Relaxed point defects in Zr3O3N2 (Cmcm)

Each is one defect in a periodic cell, named by the atoms that it adds and removes. Nearby atoms may have rearranged, and its site needn't be the most stable one. Unless it was free, the lattice is the bulk crystal's, which may come from another functional.

One interstitial B atom (BN40O60Zr60, charge +1), relaxed in r2SCAN:
161
Lattice="8.0963 10.6429 0 -8.0963 0 -10.6465 -4.0481 10.6429 10.6465" pbc="T T T"
N -2.027 8.495 -9.811
O 0.036 11.105 -9.408
Zr -8.058 2.023 -7.969
O -6.047 2.702 -7.968
Zr -2.015 7.338 -7.991
O -4.051 8.018 -7.987
O -0.016 8.049 -7.991
O -2.009 5.773 -6.554
O -6.067 5.787 -6.546
O -3.999 11.099 -6.536
O 0.023 11.108 -6.542
N -4.032 3.165 -6.15
N -6.076 8.504 -6.162
N -2.027 8.487 -6.162
N -8.064 3.176 -6.14
Zr 0.005 9.103 -5.969
Zr -6.046 3.798 -5.929
Zr -2.011 3.785 -5.938
Zr -4.04 9.106 -5.936
Zr -1.983 14.443 -5.911
Zr -4.026 1.51 -4.702
Zr -2.027 6.841 -4.711
Zr -6.079 6.853 -4.717
Zr -4.002 12.16 -4.676
Zr 0.027 12.165 -4.693
N -2.007 2.131 -4.473
N -8.107 7.472 -4.487
N -4.057 7.46 -4.474
N -0.01 7.463 -4.48
N 2.05 12.79 -4.453
N -1.985 12.793 -4.44
O -6.071 4.865 -4.064
O -2.021 4.851 -4.09
O -4.028 10.172 -4.082
O 0.028 10.174 -4.098
O 4.008 10.16 -4.104
O -2.017 15.513 -4.064
Zr -1.989 3.295 -2.664
O 2.01 7.938 -2.669
O -10.158 7.967 -2.68
O -2.022 7.955 -2.659
Zr -8.137 8.62 -2.665
Zr -4.036 8.612 -2.654
Zr -0.001 8.623 -2.684
Zr 4.028 8.6 -2.682
Zr 2.071 13.942 -2.667
O -4.016 2.613 -2.641
O -6.087 7.941 -2.643
O -4.008 13.266 -2.631
O 0.037 13.293 -2.619
Zr -6.039 13.925 -2.639
Zr -1.999 13.956 -2.616
O -5.886 4.86 -1.172
O -1.961 4.863 -1.227
O 2.035 4.865 -1.228
O -8.095 10.167 -1.227
O -4.046 10.17 -1.215
O -0.016 10.242 -1.245
O 4.065 10.171 -1.243
O -6.042 15.493 -1.229
O -1.98 15.528 -1.193
N -8.136 7.455 -0.882
N -4.103 18.16 -0.887
N -1.978 2.141 -0.838
N -4.054 7.442 -0.845
N -0.005 7.52 -0.826
N 4.033 7.466 -0.843
N -6.049 12.774 -0.832
N 2.064 12.79 -0.801
N -1.984 12.851 -0.758
Zr -6.131 6.87 -0.723
Zr 0.046 1.52 -0.613
Zr -2.02 6.857 -0.618
Zr 2.012 6.858 -0.613
Zr 4.136 12.132 -0.629
Zr -8.069 12.152 -0.604
Zr -4.017 12.17 -0.579
Zr -0.008 12.177 -0.637
Zr -6.091 17.486 -0.617
Zr -2.129 17.51 -0.641
Zr -1.946 3.806 0.62
Zr 2.059 3.802 0.62
Zr -8.116 9.078 0.615
Zr -4.07 9.083 0.617
Zr -0.009 9.149 0.62
Zr 4.05 9.108 0.621
Zr 2.205 14.344 0.58
Zr -6.066 14.441 0.633
Zr -4.061 19.762 0.626
Zr -2.11 14.615 0.718
N -6.085 8.367 0.825
N -2.035 8.514 0.846
N 2.011 8.527 0.845
N -2.023 19.108 0.821
N 0.044 3.177 0.853
N -8.078 13.801 0.851
N -4.072 13.795 0.874
N 4.15 13.801 0.859
N 0.067 14.148 0.941
O -2.013 5.793 1.234
O 2.023 5.798 1.232
O -8.064 11.075 1.237
O -4.063 11.076 1.247
O 4.108 11.098 1.229
O -0.001 11.209 1.207
O -6.154 16.427 1.225
O -2.858 16.517 1.153
B 0.087 15.58 1.28
O 1.35 16.27 1.274
O 2.079 13.303 2.649
Zr -2.052 17.85 2.589
Zr -6.128 7.347 2.724
Zr -2.028 7.355 2.666
Zr 2.023 7.362 2.658
O -4.069 7.973 2.664
O -0.006 8.043 2.659
Zr 4.119 12.643 2.693
Zr -8.082 12.652 2.67
Zr -4.043 12.651 2.671
Zr 0.03 12.682 2.73
O -6.067 13.316 2.683
O -1.996 13.336 2.663
O 6.123 13.338 2.687
O -0.03 18.657 2.655
O -2.011 5.785 4.102
O -8.114 11.094 4.098
O -4.042 11.095 4.097
O 0.025 11.121 4.084
O -2.041 16.379 4.083
O 2.086 16.407 4.069
N -2.05 19.079 4.437
N -6.107 8.491 4.455
N -2.035 8.51 4.48
N -4.031 13.806 4.49
N 0.04 13.822 4.497
N 4.094 13.807 4.5
Zr -4.059 9.108 4.689
Zr -0.004 9.116 4.708
Zr -2.015 14.412 4.716
Zr 2.081 14.419 4.728
Zr -0.063 19.74 4.68
Zr -2.041 6.853 5.94
Zr -4.032 12.163 5.947
Zr -2.043 17.472 5.922
Zr 2.011 17.479 5.949
Zr 0.033 12.171 5.969
N -0.021 18.089 6.143
N 4.026 18.11 6.144
N -1.996 12.77 6.172
N 2.066 12.777 6.178
O -4.071 10.18 6.535
O 0.002 10.186 6.547
O 2.043 15.496 6.55
O -2.023 15.486 6.551
O -4.019 13.272 7.985
O 0.031 13.266 7.985
Zr -1.997 13.935 7.99
O 1.994 18.583 7.952
Zr 4.01 19.28 7.964
O -4.045 10.195 9.411
N -1.991 12.788 9.809

One interstitial Cu atom (CuN20O30Zr30, charge +3), loosely relaxed in r2SCAN:
81
Lattice="0 -10.6429 0 0 0 10.6465 -10.1203 -5.3215 0" pbc="T T T"
Zr -8.075 -12.178 0.607
Zr -4.051 -12.157 0.604
Zr -2.02 -6.861 0.6
Zr -5.998 -6.808 0.643
Zr -0.105 -1.569 0.564
N -10.104 -12.817 0.816
N -6.071 -12.771 0.813
N -4.03 -7.465 0.836
N -2.049 -2.162 0.829
O -8.095 -10.129 1.142
O -4.004 -10.179 1.211
N -8.117 -7.112 1.173
O -2.059 -4.878 1.202
O -6.06 -4.828 1.242
O -9.809 -15.549 1.334
Zr -10.108 -13.847 2.657
O -8.079 -13.165 2.655
Zr -8.079 -8.705 2.653
Zr -4.03 -8.646 2.654
O -6.037 -8.056 2.654
O -2 -7.94 2.655
Cu -8.629 -5.886 2.659
Zr -2.048 -3.351 2.653
Zr -6.043 -3.245 2.655
O -0.046 -2.779 2.653
O -4.057 -2.588 2.654
O -9.806 -15.549 3.978
O -4.005 -10.179 4.097
N -8.116 -7.118 4.14
O -2.061 -4.877 4.105
O -6.055 -4.828 4.066
O -8.094 -10.129 4.165
N -10.105 -12.815 4.495
N -6.07 -12.771 4.494
N -4.03 -7.465 4.471
N -2.047 -2.164 4.479
Zr -8.076 -12.179 4.703
Zr -4.051 -12.158 4.703
Zr -2.02 -6.86 4.707
Zr -5.998 -6.809 4.665
Zr -0.104 -1.566 4.746
Zr -4.058 -9.121 5.932
Zr -6.047 -3.79 5.933
Zr -2.05 -3.832 5.947
Zr -10.092 -14.431 5.962
Zr -8.088 -9.218 6.038
N -10.067 -8.478 6.116
N -6.144 -8.45 6.09
N -8.082 -13.816 6.153
N -2.029 -8.532 6.152
N -4.03 -3.186 6.163
O -6.047 -5.779 6.536
O -0.095 -0.46 6.528
O -8.082 -11.116 6.601
O -4.089 -11.102 6.552
O -1.989 -5.81 6.56
O -10.116 -13.415 7.975
O -6.054 -13.354 7.978
Zr -8.067 -12.73 7.978
Zr -4.036 -12.664 7.977
O -8.103 -8.036 7.976
O -4.094 -8.036 7.978
Zr -2.035 -7.384 7.977
Zr -6.079 -7.306 7.977
O -1.985 -2.729 7.977
Zr -0.009 -2.009 7.978
O -8.081 -11.118 9.357
O -4.089 -11.102 9.402
O -6.047 -5.779 9.419
O -1.992 -5.809 9.393
O -0.093 -0.461 9.428
N -8.085 -13.817 9.802
N -10.065 -8.479 9.839
N -2.026 -8.531 9.803
N -4.031 -3.187 9.792
Zr -8.086 -9.219 9.912
N -6.144 -8.45 9.867
Zr -10.091 -14.434 9.998
Zr -4.056 -9.121 10.022
Zr -6.047 -3.79 10.021
Zr -2.05 -3.83 10.009

One interstitial Cu atom (CuN20O30Zr30, charge -1), loosely relaxed in r2SCAN:
81
Lattice="0 -10.6429 0 0 0 10.6465 -10.1203 -5.3215 0" pbc="T T T"
Zr -3.948 -12.175 0.568
Zr -10.081 -6.856 0.637
Zr -2.057 -6.86 0.637
Zr -6.084 -6.779 0.583
Zr -8.177 -12.062 0.655
N -8.06 -7.479 0.821
N -4.086 -7.474 0.818
N -0.041 -7.471 0.846
N -1.973 -2.167 0.818
N -6.049 -12.577 0.88
O -8.689 -10.113 1.121
O -10.101 -15.503 1.228
O -3.898 -10.196 1.2
O -2.062 -4.864 1.214
O -6.08 -4.751 1.206
Cu -5.993 -10.696 1.791
Zr -7.904 -8.739 2.609
O -4.019 -2.618 2.647
O -8.119 -13.26 2.657
Zr -4.234 -8.611 2.656
Zr -0.045 -8.614 2.656
O -10.115 -7.909 2.652
O -2.063 -7.948 2.656
O -6.077 -7.56 2.678
Zr -1.972 -3.298 2.651
Zr -6.07 -3.211 2.673
O -10.107 -15.499 4.08
O -8.281 -10.171 4.128
O -3.963 -10.158 4.108
O -2.014 -4.861 4.08
O -6.078 -4.786 4.091
N -6.068 -12.728 4.483
N -8.076 -7.492 4.459
N -4.077 -7.456 4.491
N -0.019 -7.463 4.472
N -2.01 -2.144 4.47
Zr -10.085 -6.862 4.645
Zr -8.124 -12.142 4.689
Zr -4.015 -12.144 4.687
Zr -2.054 -6.858 4.676
Zr -6.097 -6.787 4.707
Zr -8.114 -9.087 5.931
Zr -4.055 -9.09 5.933
Zr -0.002 -9.105 5.925
Zr -2.017 -3.784 5.921
Zr -6.079 -3.748 5.933
N -4.046 -3.161 6.147
N -8.104 -13.789 6.16
N -6.079 -8.471 6.173
N -2.026 -8.492 6.161
N -0.007 -3.158 6.156
O -4.052 -11.091 6.545
O -10.114 -5.764 6.524
O -2.043 -5.775 6.539
O -8.095 -11.085 6.56
O -6.098 -5.724 6.562
O -10.117 -13.318 7.985
O -6.076 -13.297 7.983
Zr -4.04 -12.657 7.959
Zr -8.097 -12.637 7.986
O -8.112 -7.958 7.966
O -4.046 -7.975 7.975
Zr -6.079 -7.311 7.967
Zr -2.019 -7.335 7.975
O -2.028 -2.678 7.963
Zr -0.009 -1.98 7.959
O -8.025 -11.069 9.41
O -4.021 -11.09 9.384
O -10.106 -5.757 9.414
O -2.014 -5.784 9.41
O -6.09 -5.695 9.391
N -8.102 -13.755 9.838
N -2.032 -8.492 9.792
N -6.077 -8.45 9.761
N -4.039 -3.166 9.791
N -0.009 -3.136 9.756
Zr -8.134 -9.08 9.996
Zr -4.058 -9.092 10.002
Zr 0.001 -9.098 10.036
Zr -1.997 -3.8 10.011
Zr -6.088 -3.724 10.031

One interstitial Cu atom (CuN20O30Zr30, charge -3), loosely relaxed in r2SCAN:
81
Lattice="0 -10.6429 0 0 0 10.6465 -10.1203 -5.3215 0" pbc="T T T"
Zr -8.101 -12.214 0.607
Zr -4.09 -12.221 0.661
Zr -1.989 -6.9 0.662
Zr -6.042 -6.778 0.743
Zr -0.032 -1.465 0.726
N -10.099 -12.863 0.838
N -6.103 -12.866 0.838
N -4.029 -7.497 0.866
N -2.051 -2.174 0.859
N -8.103 -7.403 0.953
O -0.551 -10.139 1.088
O -5.512 -4.811 1.082
O -8.102 -10.21 1.213
O -4.058 -10.225 1.218
O -2.007 -4.901 1.219
Cu -8.076 -5.836 2.643
Zr -9.965 -14.243 2.656
O -8.102 -13.186 2.66
Zr -8.098 -8.685 2.66
Zr -3.993 -8.684 2.658
O -6.021 -8.218 2.661
O -1.999 -7.957 2.658
Zr -6.235 -3.602 2.657
Zr -2.088 -3.359 2.657
O -0.058 -2.859 2.661
O -4.073 -2.636 2.658
O -8.103 -10.212 4.109
O -4.058 -10.225 4.098
O -2.008 -4.901 4.095
O -0.543 -10.142 4.227
O -5.523 -4.813 4.232
N -8.101 -7.408 4.373
N -10.099 -12.866 4.479
N -6.102 -12.867 4.477
N -4.029 -7.496 4.452
N -2.051 -2.174 4.455
Zr -6.044 -6.782 4.575
Zr -0.03 -1.471 4.588
Zr -8.101 -12.217 4.712
Zr -4.09 -12.221 4.655
Zr -1.989 -6.9 4.652
Zr -8.099 -9.097 5.888
Zr -4.088 -9.102 5.917
Zr -1.997 -3.781 5.916
Zr -0.06 -9.105 5.981
Zr -6.023 -3.784 5.982
N -10.11 -8.471 6.133
N -6.095 -8.476 6.133
N -8.102 -13.843 6.196
N -2.067 -8.475 6.198
N -4.015 -3.154 6.2
O -4.078 -11.091 6.538
O -10.028 -5.785 6.539
O -6.179 -5.787 6.536
O -2.012 -5.769 6.537
O -8.106 -11.09 6.555
O -6.051 -13.283 7.981
Zr -8.101 -12.664 7.982
Zr -4.007 -12.625 7.981
O -8.102 -8.042 7.983
O -4.097 -7.972 7.98
O -0.034 -7.96 7.982
Zr -10.085 -7.332 7.982
Zr -6.115 -7.332 7.983
Zr -2.073 -7.304 7.98
O -1.987 -2.651 7.981
O -8.106 -11.089 9.414
O -4.079 -11.09 9.424
O -10.027 -5.783 9.423
O -6.183 -5.785 9.426
O -2.016 -5.768 9.424
N -8.104 -13.842 9.77
N -10.111 -8.469 9.832
N -6.094 -8.475 9.831
N -2.068 -8.474 9.764
N -4.016 -3.153 9.762
Zr -4.087 -9.102 10.045
Zr -0.061 -9.104 9.983
Zr -6.024 -3.783 9.982
Zr -1.997 -3.78 10.045
Zr -8.098 -9.094 10.08

One interstitial Cu atom (CuN20O30Zr30, charge -2, atomic moments summing to 0.6 μB), relaxed in r2SCAN:
81
Lattice="0 -10.6429 0 0 0 10.6465 -10.1203 -5.3215 0" pbc="T T T"
Zr -6.082 -6.84 0.601
Zr -8.142 -12.105 0.681
Zr -4.014 -12.102 0.689
Zr -10.097 -6.868 0.656
Zr -2.064 -6.868 0.657
N -8.079 -7.502 0.842
N -4.083 -7.504 0.842
N -6.082 -12.69 0.932
N -0.034 -7.473 0.853
N -2.007 -2.154 0.858
O -8.571 -10.13 1.124
O -3.579 -10.128 1.122
O -10.106 -15.513 1.227
O -2.043 -4.874 1.226
O -6.082 -4.839 1.217
Cu -6.059 -11.03 2.552
O -8.146 -13.388 2.667
Zr -7.938 -8.789 2.656
Zr -4.221 -8.787 2.657
Zr -0.061 -8.641 2.661
O -10.1 -7.935 2.662
O -2.054 -7.936 2.662
O -6.081 -7.726 2.662
Zr -6.079 -3.314 2.667
Zr -1.979 -3.323 2.661
O -4.014 -2.779 2.667
O -10.108 -15.514 4.095
O -2.039 -4.874 4.096
O -6.082 -4.845 4.113
O -8.533 -10.141 4.19
O -3.616 -10.137 4.193
N -6.081 -12.711 4.411
N -8.079 -7.507 4.478
N -4.082 -7.507 4.478
N -0.03 -7.473 4.471
N -2.01 -2.152 4.467
Zr -8.134 -12.116 4.639
Zr -4.026 -12.112 4.63
Zr -10.096 -6.87 4.663
Zr -2.064 -6.87 4.665
Zr -6.082 -6.846 4.72
Zr -10.112 -14.416 5.925
Zr -6.08 -3.761 5.915
Zr -2.053 -3.772 5.925
Zr -8.147 -9.093 5.967
Zr -4.016 -9.094 5.969
N -8.096 -13.78 6.141
N -4.068 -3.139 6.14
N -6.082 -8.494 6.188
N -2.008 -8.468 6.19
N -0.035 -3.147 6.189
O -4.135 -11.093 6.549
O -2.053 -5.76 6.541
O -0.001 -0.439 6.541
O -8.036 -11.092 6.552
O -6.085 -5.744 6.566
O -10.102 -13.293 7.984
O -6.082 -13.337 7.985
Zr -8.08 -12.643 7.985
Zr -4.08 -12.643 7.985
O -8.128 -7.956 7.983
O -4.037 -7.957 7.983
Zr -6.08 -7.33 7.985
Zr -2.003 -7.3 7.984
O -2.062 -2.653 7.983
Zr -0.037 -1.979 7.983
O -8.032 -11.087 9.415
O -4.136 -11.089 9.418
O -2.052 -5.759 9.427
O -6.084 -5.737 9.408
O -0.002 -0.437 9.426
N -8.096 -13.776 9.83
N -6.082 -8.49 9.782
N -2.007 -8.464 9.775
N -4.067 -3.135 9.829
N -0.037 -3.142 9.777
Zr -10.111 -14.414 10.043
Zr -8.149 -9.09 9.999
Zr -4.014 -9.09 9.999
Zr -2.052 -3.772 10.043
Zr -6.079 -3.753 10.065

One interstitial Cu atom (CuN20O30Zr30, atomic moments summing to 0.6 μB), loosely relaxed in r2SCAN:
81
Lattice="0 -10.6429 0 0 0 10.6465 -10.1203 -5.3215 0" pbc="T T T"
Zr -8.189 -12.171 0.577
Zr -3.964 -12.179 0.571
Zr -10.092 -6.852 0.625
Zr -2.063 -6.853 0.625
Zr -6.079 -6.77 0.59
N -8.072 -7.461 0.819
N -4.083 -7.463 0.819
N -0.048 -7.475 0.831
N -1.985 -2.155 0.831
N -6.076 -12.613 0.855
O -8.108 -10.171 1.198
O -4.068 -10.177 1.203
O -0.011 -10.181 1.22
O -2.019 -4.86 1.22
O -6.075 -4.758 1.201
Cu -6.064 -10.735 1.696
O -8.126 -13.265 2.645
O -4.028 -2.62 2.646
Zr -7.975 -8.587 2.671
Zr -4.184 -8.582 2.673
Zr -0.046 -8.616 2.659
O -2.068 -7.954 2.656
O -10.086 -7.945 2.655
O -6.079 -7.596 2.673
Zr -1.992 -3.294 2.659
Zr -6.078 -3.213 2.672
O -0.002 -10.172 4.084
O -8.206 -10.142 4.108
O -3.957 -10.145 4.107
O -2.025 -4.851 4.084
O -6.076 -4.779 4.093
N -6.078 -12.719 4.478
N -0.023 -7.455 4.468
N -8.083 -7.44 4.492
N -4.075 -7.44 4.493
N -2.013 -2.135 4.468
Zr -8.13 -12.132 4.685
Zr -4.028 -12.134 4.686
Zr -10.11 -6.842 4.686
Zr -6.079 -6.767 4.723
Zr -2.047 -6.843 4.686
Zr -8.106 -9.089 5.939
Zr -4.055 -9.091 5.938
Zr -0.013 -9.102 5.926
Zr -2.024 -3.783 5.927
Zr -6.079 -3.734 5.935
N -8.111 -13.787 6.147
N -4.046 -3.146 6.148
N -6.08 -8.458 6.17
N -2.033 -8.483 6.158
N -0.006 -3.16 6.159
O -8.102 -11.084 6.547
O -4.064 -11.085 6.548
O -2.036 -5.771 6.543
O -0.012 -0.447 6.542
O -6.084 -5.716 6.567
O -6.08 -13.285 7.979
Zr -8.114 -12.646 7.963
Zr -4.04 -12.649 7.962
O -8.106 -7.976 7.978
O -4.053 -7.978 7.979
O -0.011 -8.011 7.978
Zr -6.078 -7.306 7.965
Zr -2.025 -7.331 7.971
O -2.027 -2.69 7.977
Zr -0.01 -2.006 7.971
O -8.164 -11.085 9.392
O -3.991 -11.087 9.394
O -10.117 -5.78 9.411
O -2.045 -5.783 9.412
O -6.084 -5.708 9.391
N -8.112 -13.8 9.802
N -10.118 -8.491 9.789
N -6.079 -8.453 9.773
N -2.041 -8.493 9.791
N -4.044 -3.161 9.798
Zr -8.097 -9.087 9.993
Zr -4.064 -9.086 9.992
Zr -0.032 -9.123 10.015
Zr -2.004 -3.803 10.015
Zr -6.078 -3.743 10.017

One interstitial Cu atom (CuN20O30Zr30, charge +2, atomic moments summing to 0.9 μB), loosely relaxed in r2SCAN:
81
Lattice="0 -10.6429 0 0 0 10.6465 -10.1203 -5.3215 0" pbc="T T T"
Zr -8.217 -12.239 0.544
Zr -3.908 -12.242 0.547
Zr -10.081 -6.852 0.601
Zr -2.042 -6.851 0.6
Zr -6.062 -6.823 0.607
N -6.062 -12.588 0.843
N -8.073 -7.492 0.818
N -4.051 -7.492 0.818
N -0.043 -7.494 0.819
N -1.96 -2.174 0.818
O -7.877 -10.206 1.242
O -4.251 -10.21 1.245
O -0.007 -10.191 1.209
O -1.987 -4.869 1.209
O -6.06 -4.782 1.176
Cu -6.063 -10.634 1.283
O -8.097 -13.269 2.621
O -4.025 -2.626 2.62
Zr -10.119 -13.955 2.66
Zr -4.019 -8.551 2.702
Zr -8.105 -8.55 2.704
O -10.109 -7.938 2.655
O -6.062 -7.904 2.651
O -2.014 -7.944 2.655
Zr -6.064 -3.264 2.677
Zr -2.007 -3.312 2.661
O -10.115 -15.495 4.082
O -8.083 -10.151 4.066
O -4.03 -10.152 4.066
O -2 -4.853 4.082
O -6.058 -4.826 4.069
N -6.062 -12.755 4.448
N -10.107 -12.783 4.464
N -8.085 -7.433 4.476
N -4.038 -7.433 4.475
N -2.017 -2.14 4.465
Zr -8.101 -12.152 4.684
Zr -4.022 -12.153 4.685
Zr -6.062 -6.815 4.698
Zr -1.996 -6.833 4.7
Zr -0.007 -1.511 4.7
Zr -10.11 -14.436 5.929
Zr -8.087 -9.104 5.931
Zr -4.036 -9.105 5.929
Zr -6.061 -3.77 5.922
Zr -2.012 -3.793 5.93
N -8.084 -13.797 6.143
N -10.108 -8.492 6.144
N -6.061 -8.472 6.148
N -2.015 -8.493 6.145
N -4.04 -3.155 6.144
O -8.086 -11.092 6.536
O -4.046 -11.093 6.537
O -6.064 -5.758 6.543
O -2.003 -5.779 6.543
O -0.007 -0.457 6.543
Zr -8.095 -12.653 7.947
Zr -4.025 -12.653 7.948
Zr -6.06 -7.327 7.948
O -10.107 -13.351 7.972
O -6.063 -13.309 7.977
O -8.084 -8.014 7.975
O -4.041 -8.015 7.976
Zr -2 -7.345 7.957
O -2.017 -2.706 7.971
Zr -0.001 -2.023 7.957
O -8.198 -11.095 9.416
O -3.933 -11.096 9.417
O -10.095 -5.799 9.398
O -6.065 -5.756 9.389
O -2.038 -5.8 9.398
N -8.087 -13.821 9.803
N -10.104 -8.511 9.779
N -6.063 -8.489 9.789
N -2.021 -8.513 9.78
N -4.039 -3.18 9.802
Zr -0.025 -9.151 9.995
Zr -8.094 -9.086 9.95
Zr -4.032 -9.087 9.951
Zr -6.064 -3.804 9.967
Zr -1.979 -3.829 9.997

One interstitial Cu atom (CuN40O60Zr60, charge +1), loosely relaxed in r2SCAN:
161
Lattice="8.0963 10.6429 0 -8.0963 0 -10.6465 -4.0481 10.6429 10.6465" pbc="T T T"
N -2.018 8.5 -9.803
O 0.016 11.107 -9.412
Zr -8.09 2.031 -7.98
O -6.073 2.705 -7.979
Zr -2.025 7.353 -7.982
O -4.049 8.017 -7.985
O 0.002 8.024 -7.979
O -6.076 5.793 -6.552
O -2.021 5.791 -6.553
O -4.039 11.108 -6.552
O -0.001 11.118 -6.546
N -8.093 3.184 -6.158
N -4.052 3.188 -6.159
N -6.074 8.51 -6.165
N -2.025 8.505 -6.163
Zr -6.073 3.805 -5.937
Zr -2.028 3.802 -5.941
Zr -4.049 9.118 -5.937
Zr -0.012 9.131 -5.93
Zr -2.018 14.444 -5.94
Zr -4.044 1.538 -4.699
Zr -6.073 6.855 -4.712
Zr -2.024 6.851 -4.705
Zr -4.051 12.172 -4.707
Zr -0.001 12.181 -4.701
N -2.021 2.15 -4.483
N -8.096 7.477 -4.483
N -4.049 7.465 -4.483
N -0.002 7.475 -4.477
N -2.027 12.791 -4.478
N 2.024 12.793 -4.475
O -6.079 4.867 -4.085
O -2.023 4.864 -4.092
O -4.05 10.182 -4.089
O -0.011 10.191 -4.087
O 4.048 10.193 -4.076
O -2.016 15.508 -4.087
O -4.038 2.633 -2.657
Zr -2.012 3.301 -2.664
O -10.12 7.95 -2.652
O -6.072 7.947 -2.653
O -2.022 7.954 -2.659
O 2.023 7.958 -2.659
Zr -8.096 8.625 -2.67
Zr -4.042 8.611 -2.666
Zr -0.001 8.626 -2.662
Zr 4.049 8.614 -2.658
O -4.058 13.266 -2.663
Zr -6.08 13.941 -2.668
Zr -2.037 13.941 -2.675
Zr 2.036 13.943 -2.672
O -0.001 13.297 -2.647
O -5.981 4.856 -1.216
O -1.996 4.865 -1.229
O 2.018 4.869 -1.234
O -8.103 10.179 -1.229
O -4.061 10.167 -1.233
O 0 10.208 -1.236
O 4.062 10.174 -1.23
O -6.092 15.502 -1.234
O -2.117 15.498 -1.218
N -8.096 7.46 -0.857
N -6.088 12.784 -0.851
N -2.007 2.144 -0.846
N -4.046 7.458 -0.838
N 0 7.491 -0.834
N 4.046 7.466 -0.836
N -2.041 12.774 -0.842
N 2.041 12.776 -0.84
N -4.048 18.104 -0.838
Zr 0.012 1.523 -0.616
Zr -6.073 6.859 -0.645
Zr -2.016 6.855 -0.614
Zr 2.02 6.859 -0.613
Zr -4.088 12.145 -0.631
Zr -8.107 12.168 -0.619
Zr 0 12.181 -0.629
Zr 4.089 12.151 -0.629
Zr -6.076 17.491 -0.614
Zr -2.024 17.502 -0.645
Zr -1.995 3.803 0.615
Zr 2.024 3.807 0.614
Zr -8.098 9.124 0.618
Zr -4.053 9.112 0.619
Zr -0.001 9.138 0.618
Zr 4.054 9.118 0.623
Zr -6.098 14.441 0.613
Zr -2.105 14.378 0.581
Zr 2.104 14.378 0.584
Zr -4.047 19.76 0.619
N 0.011 3.177 0.842
N -6.079 8.478 0.834
N -2.026 8.514 0.843
N 2.023 8.517 0.844
N -8.106 13.82 0.84
N -4.091 13.801 0.835
N 4.092 13.809 0.838
N -0.001 13.917 0.84
N -2.021 19.122 0.833
O -2.016 5.793 1.234
O 2.018 5.796 1.231
O -8.106 11.108 1.233
O -4.081 11.101 1.227
O 4.079 11.107 1.228
O -0.002 11.15 1.214
O -6.069 16.427 1.233
O -1.88 16.411 1.268
O 1.875 16.41 1.268
Cu -0.002 15.91 1.401
O -2.041 13.322 2.644
O 2.039 13.322 2.644
Zr -6.077 7.398 2.7
Zr -2.02 7.36 2.663
Zr 2.021 7.36 2.661
O -4.05 8.02 2.666
O -0.002 8.035 2.661
Zr -8.104 12.677 2.668
Zr -4.069 12.662 2.669
Zr -0.002 12.694 2.671
Zr 4.069 12.665 2.669
O -6.085 13.338 2.666
O 6.085 13.342 2.668
Zr -2.022 18.043 2.699
O -0.001 18.739 2.687
O -2.02 5.791 4.095
O -8.098 11.122 4.102
O -4.052 11.11 4.096
O -0.003 11.124 4.08
O 2.026 16.448 4.088
O -2.029 16.452 4.087
N -6.07 8.523 4.5
N -2.021 8.509 4.483
N -4.053 13.828 4.476
N -0.001 13.847 4.466
N 4.054 13.827 4.48
N -2.027 19.169 4.499
Zr -4.038 9.126 4.719
Zr 0.001 9.13 4.706
Zr 2.036 14.449 4.698
Zr -2.038 14.452 4.698
Zr -0.001 19.784 4.728
Zr -2.022 6.855 5.936
Zr -4.047 12.178 5.941
Zr -0.002 12.184 5.932
Zr -2.027 17.5 5.95
Zr 2.025 17.497 5.949
N -2.023 12.804 6.151
N 2.022 12.798 6.15
N -0.001 18.113 6.167
N 4.051 18.112 6.167
O -2.034 15.51 6.545
O 2.031 15.506 6.545
O -4.037 10.188 6.561
O 0 10.196 6.552
O -4.041 13.275 7.979
O -0.004 13.277 7.975
Zr -2.023 13.948 7.98
O 2.026 18.592 7.987
Zr 4.044 19.261 7.988
O -4.045 10.177 9.42
N -2.024 12.796 9.8

One interstitial P atom (N20O30PZr30, charge -3), loosely relaxed in r2SCAN:
81
Lattice="0 -10.6429 0 0 0 10.6465 -10.1203 -5.3215 0" pbc="T T T"
Zr -8.102 -12.199 0.625
Zr -4.075 -12.225 0.637
Zr -6.072 -6.885 0.587
Zr -2.004 -6.901 0.632
Zr -0.006 -1.564 0.588
N -6.076 -12.862 0.836
N -8.099 -7.485 0.807
N -4.052 -7.506 0.815
N -0.007 -7.537 0.833
N -2.026 -2.181 0.813
O -8.094 -10.193 1.197
O -4.058 -10.218 1.219
O -0.099 -10.235 1.176
O -5.982 -4.916 1.179
O -2.019 -4.896 1.219
O -8.102 -12.981 2.584
O -6.079 -7.961 2.624
O -2.042 -7.939 2.64
O -4.035 -2.622 2.631
O -0.001 -2.644 2.621
Zr -10.039 -14.094 2.718
Zr -8.104 -8.658 2.657
Zr -4.035 -8.634 2.661
Zr -6.176 -3.448 2.72
Zr -2.049 -3.312 2.661
P -8.112 -4.879 3.882
O -8.097 -10.244 4.056
O -4.127 -10.207 4.07
O -0.808 -10.172 4.124
O -1.945 -4.885 4.07
O -5.28 -4.85 4.128
N -6.069 -12.814 4.458
N -8.099 -7.631 4.473
N -4.055 -7.498 4.458
N -0.008 -7.488 4.466
N -2.026 -2.18 4.457
Zr -10.08 -6.75 4.623
Zr -6.117 -6.759 4.618
Zr -8.099 -12.227 4.687
Zr -4.048 -12.205 4.684
Zr -2.028 -6.884 4.679
Zr -10.102 -14.475 5.85
Zr -6.089 -3.835 5.849
Zr -8.1 -9.146 5.909
Zr -4.062 -9.118 5.899
Zr -2.015 -3.796 5.898
N -6.073 -8.502 6.13
N -0.008 -3.182 6.133
N -2.035 -8.494 6.17
N -4.046 -3.169 6.17
N -8.097 -13.766 6.261
O -8.096 -11.121 6.543
O -4.036 -11.114 6.54
O -10.072 -5.809 6.53
O -6.145 -5.808 6.527
O -2.057 -5.792 6.539
Zr -6.076 -7.378 7.934
Zr -0.001 -2.058 7.938
O -6.062 -13.337 8.004
Zr -8.096 -12.685 7.991
Zr -4.056 -12.693 7.965
O -8.101 -8.04 7.966
O -4.059 -8.026 7.971
O -0.017 -8.014 8.001
Zr -2.019 -7.371 7.96
O -2.023 -2.705 7.974
O -8.107 -11.099 9.404
O -4.076 -11.135 9.414
O -6.084 -5.817 9.378
O -2.013 -5.813 9.413
O 0.001 -0.494 9.379
N -8.1 -13.866 9.804
N -6.075 -8.535 9.771
N -2.041 -8.536 9.785
N -4.041 -3.215 9.788
N -0.006 -3.213 9.772
Zr -8.101 -9.134 10.005
Zr -4.052 -9.149 10.019
Zr -0.012 -9.137 10.012
Zr -6.069 -3.817 10.016
Zr -2.028 -3.826 10.02
